Relaxed structures: P-42m AgIn5Se8(001) on Pm-3m RbMnF3(100)

2 cells of AgIn5Se8(001) on 2 of RbMnF3(100), with [100] along [011]; the film is strained by +2.2% and +2.2% in the plane and −2.7% along its normal. The learned potential PET-MAD placed the film on the substrate, for up to three pairs of terminations. DFT then relaxed up to 6 Å on each side of the interface, with the rest of the substrate held and the rest of the film rigid, and the same atoms of each slab alone.

The interface (4 Ag, 60 F, 20 In, 20 Mn, 20 Rb and 32 Se atoms), relaxed in r2SCAN+rVV10:
156
Lattice="5.9398 0 0 0 11.8796 0 0 0 56" pbc="T T F"
F 5.937 0.001 7.3
F 2.97 2.969 7.302
F 5.937 5.941 7.3
F 2.97 8.909 7.302
Rb 2.974 0.003 7.356
Rb -0.001 2.969 7.357
Rb 2.974 5.942 7.356
Rb -0.001 8.909 7.357
F 1.486 1.484 9.281
F 4.454 1.485 9.282
Mn 2.968 2.968 9.262
F 1.483 4.454 9.28
F 4.457 4.453 9.283
Mn 5.939 5.938 9.262
F 1.486 7.424 9.281
F 4.454 7.425 9.282
Mn 2.968 8.908 9.262
F 1.483 10.394 9.28
F 4.457 10.393 9.283
Mn 5.939 11.877 9.262
F 0 -0.001 11.28
Rb 2.969 0.001 11.303
F 2.97 2.97 11.28
Rb 5.939 2.97 11.304
F 0 5.939 11.28
Rb 2.969 5.941 11.303
F 2.97 8.909 11.28
Rb 5.939 8.91 11.304
Mn 0 0 13.283
F 1.485 1.485 13.283
F 4.455 1.485 13.283
Mn 2.97 2.97 13.283
F 1.485 4.455 13.283
F 4.455 4.455 13.283
Mn 0 5.94 13.283
F 1.485 7.425 13.283
F 4.455 7.425 13.283
Mn 2.97 8.91 13.283
F 1.485 10.395 13.283
F 4.455 10.395 13.283
F 0 0 15.383
Rb 2.97 0 15.383
Rb 0 2.97 15.383
F 2.97 2.97 15.383
F 0 5.94 15.383
Rb 2.97 5.94 15.383
Rb 0 8.91 15.383
F 2.97 8.91 15.383
Mn 0 0 17.483
F 1.485 1.485 17.483
F 4.455 1.485 17.483
Mn 2.97 2.97 17.483
F 1.485 4.455 17.483
F 4.455 4.455 17.483
Mn 0 5.94 17.483
F 1.485 7.425 17.483
F 4.455 7.425 17.483
Mn 2.97 8.91 17.483
F 1.485 10.395 17.483
F 4.455 10.395 17.483
F 0 0 19.583
Rb 2.97 0 19.583
Rb 0 2.97 19.583
F 2.97 2.97 19.583
F 0 5.94 19.583
Rb 2.97 5.94 19.583
Rb 0 8.91 19.583
F 2.97 8.91 19.583
Mn 5.936 0 21.694
F 1.48 1.485 21.671
F 4.447 1.486 21.679
Mn 2.964 2.968 21.688
F 1.484 4.454 21.677
F 4.453 4.451 21.683
Mn 0.003 5.938 21.689
F 1.488 7.419 21.679
F 4.46 7.42 21.677
Mn 2.973 8.905 21.694
F 1.485 10.392 21.678
F 4.455 10.393 21.663
F 5.921 0.006 23.785
F 2.95 2.982 23.789
Rb 5.912 2.979 23.82
F 0.001 5.913 23.79
Rb 2.993 5.92 23.826
Rb 0.009 8.918 23.794
F 2.993 8.9 23.785
Rb 2.958 11.863 23.794
F 1.429 1.477 25.767
Mn 2.912 2.911 25.85
F 1.524 7.43 25.751
F 4.461 10.375 25.757
F 4.416 1.489 25.882
F 1.48 4.449 25.915
F 4.45 4.449 25.85
Mn 0.057 5.986 25.852
F 4.475 7.394 25.894
Mn 2.987 8.921 25.875
F 1.488 10.399 25.857
Mn 5.916 11.859 25.875
Ag 4.387 4.429 28.282
Se 2.891 8.856 28.61
Se 5.843 11.801 28.612
Se 2.652 2.675 28.671
Se 0.2 6.163 28.67
In 4.427 1.387 30.116
In 4.395 7.488 30.121
In 1.446 10.377 30.06
In 1.442 4.433 30.168
Se 5.739 3.06 31.753
Se 3.076 5.803 31.757
Se 5.796 9.028 31.768
Se 3.019 11.72 31.766
In 1.432 1.458 33.049
In 1.432 7.398 33.049
Se 3.051 3.078 34.307
Se 5.752 5.78 34.308
Se 3.051 9.018 34.307
Se 5.752 11.719 34.308
In 4.402 1.46 35.953
In 1.431 4.427 35.953
In 4.402 7.4 35.953
In 1.431 10.367 35.953
Se 2.776 0.116 37.428
Se 0.086 2.804 37.43
Se 2.776 6.055 37.428
Se 0.086 8.743 37.43
Ag 4.4 4.43 38.748
Ag 4.4 10.37 38.748
Se 0.087 0.116 40.063
Se 2.776 2.802 40.063
Se 0.087 6.056 40.063
Se 2.776 8.742 40.063
In 4.402 1.459 41.542
In 1.431 4.429 41.539
In 4.402 7.399 41.542
In 1.431 10.369 41.539
Se 5.765 3.068 43.187
Se 3.039 5.789 43.184
Se 5.765 9.008 43.187
Se 3.039 11.729 43.184
In 1.432 1.458 44.463
In 1.432 7.398 44.463
Se 3.009 3.089 45.73
Se 5.791 5.772 45.729
Se 3.064 8.989 45.752
Se 5.736 11.754 45.755
In 1.434 10.373 47.349
In 4.431 1.582 47.393
In 1.429 4.428 47.445
In 4.376 7.285 47.391
Se 2.677 0.236 48.852
Se 5.888 2.965 48.919
Se 2.905 5.908 48.907
Se 0.187 8.633 48.853
Ag 4.399 10.372 49.035

The strained slab of P-42m AgIn5Se8(001) alone (4 Ag, 20 In and 32 Se atoms), relaxed in r2SCAN+rVV10:
56
Lattice="5.9398 0 0 0 11.8796 0 0 0 33.6" pbc="T T F"
Ag 4.391 4.389 6.514
Se 2.905 8.855 6.639
Se 5.885 11.798 6.635
Se 2.67 2.648 6.704
Se 0.18 6.124 6.708
In 1.423 10.328 8.104
In 4.424 1.3 8.162
In 1.423 4.385 8.209
In 4.368 7.477 8.164
Se 5.732 3.003 9.802
Se 3.058 5.772 9.799
Se 5.793 8.984 9.826
Se 3 11.671 9.823
In 1.426 1.416 11.1
In 1.426 7.356 11.1
Se 3.045 3.037 12.358
Se 5.746 5.738 12.359
Se 3.045 8.976 12.358
Se 5.746 11.678 12.359
In 4.396 1.419 14.004
In 1.425 4.385 14.004
In 4.396 7.358 14.004
In 1.425 10.325 14.004
Se 2.77 0.074 15.479
Se 0.08 2.762 15.481
Se 2.77 6.013 15.479
Se 0.08 8.702 15.481
Ag 4.394 4.388 16.799
Ag 4.394 10.328 16.799
Se 0.081 0.074 18.114
Se 2.77 2.761 18.114
Se 0.081 6.014 18.114
Se 2.77 8.7 18.114
In 4.395 1.417 19.593
In 1.425 4.387 19.59
In 4.395 7.357 19.593
In 1.425 10.327 19.59
Se 5.758 3.026 21.238
Se 3.032 5.748 21.235
Se 5.758 8.966 21.238
Se 3.032 11.687 21.235
In 1.426 1.416 22.514
In 1.426 7.356 22.514
Se 3.003 3.047 23.781
Se 5.784 5.73 23.78
Se 3.058 8.947 23.803
Se 5.73 11.712 23.806
In 4.424 1.54 25.445
In 4.37 7.244 25.442
In 1.428 10.331 25.4
In 1.423 4.387 25.496
Se 2.671 0.194 26.903
Se 0.181 8.591 26.904
Se 5.881 2.923 26.97
Se 2.899 5.866 26.958
Ag 4.393 10.33 27.086

The interface (4 Ag, 60 F, 20 In, 20 Mn, 20 Rb and 32 Se atoms), relaxed in r2SCAN+rVV10:
156
Lattice="5.9398 0 0 0 11.8796 0 0 0 56" pbc="T T F"
F 4.606 1.336 7.04
F 1.64 1.644 7.04
F 4.3 4.301 7.04
F 1.327 4.615 7.039
F 4.606 7.276 7.04
F 1.64 7.583 7.04
F 4.3 10.241 7.04
F 1.327 10.555 7.039
Mn 2.978 2.962 7.15
Mn 5.931 5.936 7.149
Mn 2.978 8.902 7.15
Mn 5.931 11.875 7.149
Rb 2.966 0 9.062
Rb 0.004 2.971 9.062
Rb 2.966 5.939 9.062
Rb 0.004 8.911 9.062
F 5.935 0 9.152
F 2.972 2.969 9.154
F 5.935 5.94 9.152
F 2.972 8.909 9.154
F 1.486 1.484 11.133
F 4.451 1.486 11.134
Mn 2.969 2.968 11.148
F 1.484 4.454 11.133
F 4.456 4.455 11.134
Mn 5.937 5.938 11.148
F 1.486 7.424 11.133
F 4.451 7.426 11.134
Mn 2.969 8.908 11.148
F 1.484 10.394 11.133
F 4.456 10.395 11.134
Mn 5.937 11.878 11.148
F 0 0 13.139
Rb 2.97 0 13.139
Rb 0 2.97 13.139
F 2.97 2.97 13.139
F 0 5.94 13.139
Rb 2.97 5.94 13.139
Rb 0 8.91 13.139
F 2.97 8.91 13.139
Mn 0 0 15.239
F 1.485 1.485 15.239
F 4.455 1.485 15.239
Mn 2.97 2.97 15.239
F 1.485 4.455 15.239
F 4.455 4.455 15.239
Mn 0 5.94 15.239
F 1.485 7.425 15.239
F 4.455 7.425 15.239
Mn 2.97 8.91 15.239
F 1.485 10.395 15.239
F 4.455 10.395 15.239
F 0 0 17.339
Rb 2.97 0 17.339
Rb 0 2.97 17.339
F 2.97 2.97 17.339
F 0 5.94 17.339
Rb 2.97 5.94 17.339
Rb 0 8.91 17.339
F 2.97 8.91 17.339
Mn 0 0 19.439
F 1.485 1.485 19.439
F 4.455 1.485 19.439
Mn 2.97 2.97 19.439
F 1.485 4.455 19.439
F 4.455 4.455 19.439
Mn 0 5.94 19.439
F 1.485 7.425 19.439
F 4.455 7.425 19.439
Mn 2.97 8.91 19.439
F 1.485 10.395 19.439
F 4.455 10.395 19.439
F 0 0.02 21.509
Rb 2.969 0.01 21.485
F 2.97 2.97 21.512
Rb 5.939 2.97 21.488
Rb 2.969 5.931 21.485
F 5.939 5.92 21.509
Rb 0 8.91 21.48
F 2.969 8.909 21.501
F 1.485 1.488 23.542
F 4.449 1.488 23.548
F 1.487 4.453 23.547
F 4.45 4.452 23.543
F 1.482 7.424 23.498
F 4.455 7.425 23.5
F 1.483 10.395 23.5
F 4.454 10.395 23.497
Mn 0.001 0.003 23.578
Mn 2.969 2.971 23.591
Mn 5.938 5.94 23.579
Mn 2.97 8.911 23.555
Rb 5.934 2.972 25.548
F 2.97 8.91 25.548
F 0.002 0.002 25.578
F 5.935 5.938 25.577
Rb 2.965 6.022 25.576
Rb 5.938 8.912 25.593
Rb 2.97 11.802 25.574
F 2.966 2.969 25.676
Ag 2.938 2.968 28.093
Se 1.209 1.238 28.596
Se 4.66 4.704 28.599
Se 1.441 7.429 28.562
Se 4.423 10.39 28.563
In 5.902 8.91 30.038
In 5.904 2.97 30.111
In 2.91 6.02 30.079
In 2.955 11.8 30.08
Se 4.269 1.602 31.692
Se 1.597 4.341 31.692
Se 4.317 7.561 31.717
Se 1.547 10.26 31.717
In 5.902 0.001 33.004
In 5.902 5.941 33.004
Se 1.582 1.621 34.262
Se 4.283 4.322 34.263
Se 1.582 7.561 34.262
Se 4.283 10.262 34.263
In 2.932 0.003 35.908
In 5.902 2.97 35.908
In 2.932 5.943 35.908
In 5.902 8.91 35.908
Se 4.556 1.346 37.385
Se 1.307 4.598 37.383
Se 4.556 7.286 37.385
Se 1.307 10.538 37.383
Ag 2.93 2.973 38.703
Ag 2.93 8.912 38.703
Se 1.306 1.345 40.018
Se 4.557 4.598 40.018
Se 1.306 7.285 40.018
Se 4.557 10.538 40.018
In 2.932 0.002 41.497
In 5.901 2.972 41.494
In 2.932 5.941 41.497
In 5.901 8.912 41.494
Se 4.295 1.611 43.142
Se 1.569 4.332 43.139
Se 4.295 7.551 43.142
Se 1.569 10.272 43.139
In 5.902 0.001 44.418
In 5.902 5.941 44.418
Se 1.539 1.632 45.685
Se 4.321 4.315 45.684
Se 1.595 7.532 45.707
Se 4.266 10.297 45.71
In 2.961 0.125 47.349
In 2.907 5.828 47.346
In 5.904 8.916 47.304
In 5.899 2.971 47.4
Se 4.657 7.175 48.808
Se 1.208 10.658 48.807
Se 4.418 1.507 48.874
Se 1.436 4.45 48.862
Ag 2.929 8.915 48.99
